Relaxed surfaces of Cu2SbLiS4 (I-4)

Miller indices refer to the conventional cell with roughly a = 5.4 Å, c = 10.7 Å. A slab's termination, or an adsorbate's site, needn't be the most stable one. Unless it was free, the lattice is the bulk crystal's, which may come from another functional.

A (101) slab (12 Cu, 6 Li, 24 S and 6 Sb atoms), relaxed in r2SCAN+rVV10 with the first 22 atoms held:
48
Lattice="6.6375 0 0 -2.2846 9.8296 0 0 0 28.7381" pbc="T T F"
S 1.096 3.927 11.445
S 3.273 8.841 11.445
Cu 4.461 0.964 11.959
Cu 0 5.879 11.959
S 2.279 0.557 12.551
S 4.455 5.472 12.551
Cu 1.142 2.433 13.164
Cu 3.319 7.348 13.164
S 5.627 1.914 13.696
S 1.166 6.829 13.696
Sb 4.461 3.903 14.369
Sb 0 8.818 14.369
S 2.205 3.336 14.966
S 4.381 8.251 14.966
Li 5.603 0.458 15.574
Li 1.142 5.373 15.574
S -1.08 4.89 16.264
S 1.096 9.805 16.264
Cu 2.285 1.928 16.779
Cu 4.461 6.842 16.779
S 0.102 1.521 17.37
S 2.279 6.436 17.37
S 1.959 9.146 7.579
S -0.122 4.452 7.659
Cu 6.145 0.153 8.02
S 3.291 5.833 8.744
Cu 3.528 1.046 8.753
S 1.265 1.078 8.778
Cu -1.181 5.997 8.86
Sb 0.014 3.061 9.486
Sb 2.184 7.747 9.568
S 4.412 2.422 10.201
S -0.113 7.353 10.21
Li 3.295 4.472 10.699
Li -1.168 9.421 10.706
Cu 5.608 3.415 18.002
Cu 1.148 8.305 17.998
S 3.437 2.863 18.535
S -1.031 7.797 18.516
Sb 0.188 0.012 19.227
Sb 2.203 4.824 19.161
S 2.182 9.434 19.722
S 0.018 4.289 19.817
Li -1.201 6.253 20.309
Li 3.18 1.497 20.478
Cu 2.622 7.575 20.634
S 1.102 0.7 21.209
S 3.256 5.633 21.172

A (100) slab (8 Cu, 4 Li, 16 S and 4 Sb atoms), relaxed in r2SCAN+rVV10:
32
Lattice="5.3751 0 0 0 10.8831 0 0 0 25.0361" pbc="T T F"
S 3.443 7.406 7.265
S 1.828 8.827 7.374
Sb 3.129 10.807 8.367
Cu 5.327 8.101 8.551
Cu 3.138 5.917 8.82
Li 0.873 3.364 9.024
S 1.451 1.156 9.71
S 3.98 4.049 9.708
S 1.18 6.576 9.734
S 4.214 9.454 10.021
Cu 2.731 2.56 11.033
Li 2.555 8.108 11.049
Cu 0.172 10.867 11.209
Sb 5.252 5.387 11.338
S 4.185 1.417 12.353
S 1.458 3.931 12.424
S 1.23 9.373 12.612
S 3.877 6.858 12.683
Sb 2.81 10.828 13.698
Cu 2.516 5.426 13.827
Li 0.133 2.666 13.987
Cu 5.332 8.001 14.003
S 3.849 4.012 15.016
S 1.508 1.134 15.302
S 1.237 6.598 15.326
S 4.082 9.491 15.328
Li 1.815 8.805 16.012
Cu 4.925 0.476 16.216
Cu 2.736 2.659 16.486
Sb 4.934 5.366 16.669
S 0.859 3.386 17.662
S 4.62 1.964 17.771

A (101) slab (6 Cu, 3 Li, 12 S and 3 Sb atoms), relaxed in r2SCAN+rVV10 with the first 8 atoms held:
24
Lattice="5.3751 0 0 -2.6876 6.069 0 0 0 28.0479" pbc="T T F"
S -1.347 5.482 11.959
Cu 2.688 3.689 12.474
S 3.943 1.858 13.065
Cu 2.688 0.059 13.679
S 1.347 4.37 14.21
Sb 0 2.499 14.884
S 1.432 0.665 15.48
Li 2.688 4.938 16.089
S 0.997 1.96 7.162
Cu 0.348 0.181 8.093
S -1.512 4.159 8.214
Cu 2.416 2.429 8.719
S 3.915 0.655 9.313
Sb -0.068 4.803 10.024
S 1.429 3.034 10.709
Li -0.059 1.205 11.211
S -1.355 3.086 16.781
Cu 2.69 1.274 17.321
S 1.292 5.544 17.858
Cu -0.046 3.812 18.529
S 1.264 1.957 18.975
Sb 5.168 0.197 19.87
S -1.259 4.552 20.32
Li 2.995 2.537 20.388

A (112) slab (8 Cu, 4 Li, 16 S and 4 Sb atoms), relaxed in r2SCAN+rVV10 with the first 16 atoms held:
32
Lattice="6.6375 0 0 0 7.6016 0 0 0 24.4674" pbc="T T F"
Sb 4.461 0 10.256
Li 1.142 1.9 10.256
Cu 4.461 3.801 10.256
Cu 1.142 5.701 10.256
S 2.279 3.861 10.971
S 5.627 5.637 10.996
S 5.557 1.965 11.096
S 2.205 7.541 11.077
Cu 2.285 0 13.372
Cu 5.603 1.9 13.372
Sb 2.285 3.801 13.372
Li 5.603 5.701 13.372
S 0.102 0.06 14.087
S 3.45 1.836 14.112
S 0.028 3.74 14.193
S 3.381 5.766 14.211
Sb 0.035 3.798 6.796
Li 3.335 5.734 7.278
Cu 0.051 7.584 7.742
S 4.466 0.11 7.824
S 1.182 1.883 7.836
Cu 3.362 2.046 7.755
S 1.134 5.672 7.942
S 4.525 3.88 7.951
Sb 0.081 0.023 16.516
Cu 0.032 3.842 16.528
Cu 3.439 5.68 16.516
Li 3.37 1.93 16.568
S 4.568 3.905 17.032
S 1.258 5.664 17.237
S 4.494 7.536 17.291
S 1.101 1.966 17.365

A (123) slab (12 Cu, 6 Li, 24 S and 6 Sb atoms), relaxed in r2SCAN+rVV10 with the first 18 atoms held:
48
Lattice="6.6375 0 0 -2.1764 11.8205 0 0 0 26.0323" pbc="T T F"
Li 3.427 7.964 10.877
S 5.58 4.164 11.148
Cu 0.108 6.131 11.378
S 2.364 2.306 11.572
Cu 3.427 4.297 11.879
S 5.649 0.347 12.088
Sb 0.108 2.464 12.38
S 0.114 10.371 12.708
Li 3.427 0.631 12.881
S 3.404 8.652 13.152
Cu 4.569 10.618 13.382
S 0.188 6.794 13.576
Cu 1.251 8.785 13.883
S 3.473 4.835 14.092
Sb 4.569 6.952 14.384
S 0.114 3.039 14.712
Li 1.251 5.119 14.885
S 3.404 1.32 15.155
S 1.18 6.727 6.945
S 4.583 5.183 7.456
S 1.303 3.116 8.009
Cu 1.874 8.343 8.131
Cu -0.676 6.704 8.213
Sb 2.392 5.155 8.34
S 4.496 1.499 8.845
Li 5.689 3.489 8.764
S -1.01 11.492 9.067
Cu 2.397 1.613 9.376
S 2.403 9.745 9.627
Cu 5.724 0.038 9.816
S -1.01 7.699 10.123
Sb 0.097 9.851 10.371
S 2.291 5.869 10.666
Cu 4.544 3.292 15.428
S -1.984 11.327 15.544
Cu 1.275 1.538 15.957
S 1.208 9.369 16.094
Sb 2.415 11.453 16.429
S 4.588 7.558 16.74
Cu 2.358 7.621 16.797
Li -0.984 9.735 16.98
S 1.206 5.787 17.182
Cu -0.985 5.674 17.318
S 4.526 3.836 17.65
S 1.332 2.063 18.146
Li 5.685 2.026 18.655
Sb 2.313 4.154 18.71
S 2.546 11.687 18.694

A (213) slab (12 Cu, 6 Li, 24 S and 6 Sb atoms), relaxed in r2SCAN+rVV10 with the first 18 atoms held:
48
Lattice="6.6375 0 0 2.1764 11.8205 0 0 0 26.128" pbc="T T F"
S 5.557 0.853 10.973
Cu 1.142 4.678 11.148
S 2.279 2.715 11.352
Sb 4.461 6.511 11.649
S 5.627 4.421 11.845
Li 7.78 8.345 12.15
S 2.205 6.237 12.425
Cu 4.461 10.178 12.651
S 5.557 8.186 12.976
Cu 5.603 0.19 13.151
S 2.279 10.048 13.356
Sb 2.285 2.024 13.652
S 5.627 11.753 13.849
Li 5.603 3.857 14.153
S 6.666 1.749 14.428
Cu 2.285 5.69 14.654
S 3.381 3.698 14.98
Cu 5.603 7.523 15.155
Sb 6.625 3.743 7.27
S 6.521 11.594 7.34
S 1.084 1.654 7.654
Cu 3.282 1.675 7.726
Li 3.288 5.439 8.267
S 4.442 3.445 8.408
S 1.08 5.257 8.922
Cu 6.644 7.146 9.208
S 4.421 7.244 9.328
Sb 6.624 11.049 9.577
S 7.813 8.923 9.783
Cu 3.353 9.138 9.766
Li 1.062 1.159 9.952
S 4.385 10.909 10.487
Cu 4.481 2.848 10.611
S 6.737 5.545 15.37
Sb 2.323 9.434 15.663
S 3.432 7.294 15.872
Li 5.486 11.37 16.231
S 6.617 9.235 16.279
Cu 6.657 1.204 16.685
S 3.291 10.997 17.093
Cu 3.431 2.961 17.173
S 4.577 1.126 17.301
Sb 6.681 4.725 17.661
Cu 7.059 7.885 17.843
S 1.273 2.709 17.881
Li 3.242 6.557 18.141
S 4.468 4.567 18.435
S 7.685 6.335 19.135

A (102) slab (12 Cu, 6 Li, 24 S and 6 Sb atoms), relaxed in r2SCAN+rVV10 with the first 16 atoms held:
48
Lattice="5.3751 0 0 0 15.2974 0 0 0 23.966" pbc="T T F"
S 4.034 0.099 10.964
Cu 2.688 1.936 11.013
S 3.943 3.836 10.998
Cu 2.688 5.76 11.013
Li 2.688 9.584 11.013
S 4.12 11.481 11.002
Sb 2.688 13.409 11.013
S 4.028 7.624 11.09
Li 0 0.047 12.926
S 1.432 1.943 12.914
Sb 0 3.871 12.926
S 1.347 5.859 12.876
Cu 0 7.696 12.926
S 1.255 9.596 12.91
Cu 0 11.52 12.926
S 1.341 13.384 13.002
Sb 2.539 1.885 6.969
S 4 3.819 7.029
S 4.189 0.146 7.173
S 3.991 7.613 7.194
S 3.907 11.517 7.239
Li 2.803 13.548 7.252
Cu 3.046 5.652 7.698
Cu 3.108 9.601 7.697
Li 5.285 3.707 8.986
S 1.326 9.694 9.031
Cu 5.238 11.524 8.973
Cu 0.007 0.099 9.095
S 1.383 5.649 9.128
Sb 0.033 7.643 9.11
S 1.204 13.395 9.093
S 1.395 1.883 9.186
S 3.99 0.007 14.795
Cu 2.667 1.829 14.833
S 4.078 7.646 14.808
Sb 2.716 9.656 14.819
S 4.004 11.671 14.78
S 3.99 3.738 14.921
Cu 2.598 13.529 14.906
Li 2.524 5.752 15.082
Cu 0.385 7.704 16.238
Cu 0.37 3.785 16.309
Li 0.158 11.583 16.61
S 1.374 1.887 16.689
S 1.447 9.583 16.804
S 1.365 13.552 16.786
S 0.919 5.747 16.851
Sb 5.155 0.051 16.983

A (110) slab (6 Cu, 3 Li, 12 S and 3 Sb atoms), relaxed in r2SCAN+rVV10 with the first 8 atoms held:
24
Lattice="6.6375 0 0 -2.2846 6.2319 0 0 0 23.9071" pbc="T T F"
S 1.08 3.956 10.941
Cu 3.319 0 11.005
Li -1.142 3.116 11.005
S 5.472 0.74 11.07
S 2.182 0.715 12.845
Cu 0 0 12.906
Sb 2.176 3.116 12.906
S 4.433 3.937 12.966
S 5.624 0.869 7.138
Li 3.354 0.11 7.216
S 1.029 4.046 7.233
Cu -0.751 2.991 7.728
Cu 2.021 3.182 8.978
S 4.286 3.791 9.02
Sb 4.331 6.221 9.087
S 2.224 0.876 9.194
S 5.529 0.773 14.714
Li 3.244 0.029 14.923
Cu 5.443 3.05 14.854
S 0.964 3.813 14.877
Cu 2.437 2.799 16.263
S 4.359 3.831 16.667
Sb 6.411 0.058 16.914
S 2.108 0.705 16.89

A (114) slab (10 Cu, 5 Li, 20 S and 5 Sb atoms), relaxed in r2SCAN+rVV10 with the first 16 atoms held:
40
Lattice="7.6016 0 0 3.8008 9.3485 0 0 0 24.2771" pbc="T T F"
S 7.541 3.962 10.425
S 3.861 3.857 10.5
Sb 3.801 6.258 10.478
Cu 7.602 6.258 10.478
Cu 1.9 0.038 11.584
Li 5.701 0.038 11.584
S 9.437 7.012 11.635
S 5.766 7.11 11.565
S 3.74 0.872 12.637
S 7.662 0.767 12.712
Cu 3.801 3.167 12.69
Sb 7.602 3.167 12.69
S 5.637 3.921 13.847
S 1.965 4.02 13.777
Li 5.701 6.296 13.797
Cu 9.502 6.296 13.797
S 2.831 3.993 7.04
S 4.884 3.642 7.192
Li 5.867 5.803 7.521
Cu 9.739 5.939 7.747
Sb 3.989 0.056 7.901
S 3.992 7.153 8.234
S 7.839 6.919 8.283
Cu 3.988 9.279 8.913
Li 1.95 3.164 9.17
S 5.848 0.879 9.317
Cu 5.656 3.184 9.297
S 2.167 0.782 9.402
S 7.639 7.213 14.697
S 3.75 7.175 14.825
Cu 7.565 0.122 14.944
Sb 3.849 0.292 14.989
S 1.854 0.706 16.136
S 5.824 1.067 16.08
Cu 5.971 3.507 16.085
Li 1.826 3.084 16.166
Cu 7.918 5.749 16.259
S 3.905 4.072 16.908
Sb 2.89 6.191 16.879
S 7.644 4.022 17.422
